Relaxed point defects in BeSnAsP (Cc)

Each is one defect in a periodic cell, named by the atoms that it adds and removes. Nearby atoms may have rearranged, and its site needn't be the most stable one. Unless it was free, the lattice is the bulk crystal's, which may come from another functional.

Sb in place of one As atom (As23Be24P24SbSn24), loosely relaxed in r2SCAN:
96
Lattice="-11.7282 0 -5.5279 -0.0559 7.7935 -11.064 -0.0559 -7.7935 -11.064" pbc="T T T"
Sn -9.771 -1.088 -24.847
P -7.669 -0.792 -23.485
Be -7.924 0.9 -22.117
Sn -11.72 1.006 -22.128
Sn -3.947 1.01 -22.128
P -1.847 0.774 -20.75
As -10.013 -2.71 -20.738
P -9.621 0.772 -20.738
As -6.135 1.192 -20.74
Sn -9.744 -4.903 -19.36
Sn -5.854 -1.002 -19.366
Be -2.05 -0.906 -19.355
Sn -9.753 2.892 -19.365
Be -5.95 2.995 -19.353
Be -9.848 -0.904 -19.349
P -7.626 -4.654 -17.992
As -8.049 -1.187 -17.975
As -0.262 -1.203 -17.962
P -11.55 -0.773 -17.971
P -3.754 -0.769 -17.976
As -4.152 2.707 -17.981
P -7.652 3.123 -17.974
Be -7.876 -2.991 -16.586
Be -0.092 -2.998 -16.577
Sn -11.687 -2.885 -16.59
Sn -3.889 -2.887 -16.602
Be -11.781 0.907 -16.587
Be -3.984 0.905 -16.587
Sn -7.787 1.008 -16.594
Be -7.878 4.799 -16.587
Sn -11.685 4.905 -16.594
Sn -3.891 4.902 -16.605
Sb -10.014 -6.57 -15.213
P -9.58 -3.095 -15.2
P -1.796 -3.121 -15.21
As -6.083 -2.702 -15.212
P -5.685 0.775 -15.208
As -9.984 1.199 -15.211
As -2.187 1.19 -15.212
P -9.58 4.637 -15.213
P -1.8 4.669 -15.208
As -6.084 5.085 -15.212
Sn -5.83 -4.899 -13.837
Be -2.038 -4.787 -13.832
Sn -9.72 -0.984 -13.829
Sn -1.923 -1.004 -13.833
Be -5.919 -0.9 -13.818
Sn -5.821 2.891 -13.831
Be -9.817 2.983 -13.816
Be -2.022 2.993 -13.821
Be -5.919 6.885 -13.819
Be -9.818 -4.672 -13.726
As -0.241 -5.06 -12.478
As -8.014 -5.067 -12.424
P -3.732 -4.671 -12.444
P -11.547 -4.644 -12.408
As -4.119 -1.186 -12.447
P -7.619 -0.769 -12.436
As -8.016 2.71 -12.44
As -0.222 2.712 -12.449
P -11.518 3.125 -12.435
P -3.721 3.124 -12.441
As -4.123 6.607 -12.447
Be -0.181 -6.898 -11.149
Be -3.951 -2.993 -11.061
Be -7.843 0.908 -11.051
Sn -11.648 1.01 -11.058
Sn -3.852 1.007 -11.066
Be -3.948 4.806 -11.061
Sn -7.749 -2.879 -11.048
Sn -7.747 4.894 -11.044
P -5.642 -3.125 -9.677
As -9.957 -2.703 -9.674
As -2.157 -2.702 -9.681
P -9.545 0.776 -9.674
P -1.751 0.776 -9.677
As -6.046 1.194 -9.677
P -5.637 4.675 -9.675
As -2.154 5.086 -9.681
Sn -1.9 -4.897 -8.304
Sn -5.778 -1.01 -8.312
Be -9.784 -0.899 -8.288
Be -1.986 -0.9 -8.287
Sn -1.888 2.892 -8.3
Be -5.872 3.005 -8.296
As -7.971 -1.197 -6.929
As -0.187 -1.181 -6.912
P -11.51 -0.785 -6.932
P -3.687 -0.77 -6.908
As -4.084 2.708 -6.913
Sn -7.64 1.004 -5.582
Be -0.043 -2.974 -5.505
Be -3.901 0.907 -5.52
P -5.589 0.771 -4.138
As -2.115 1.195 -4.149
Sn -1.881 -1.008 -2.781
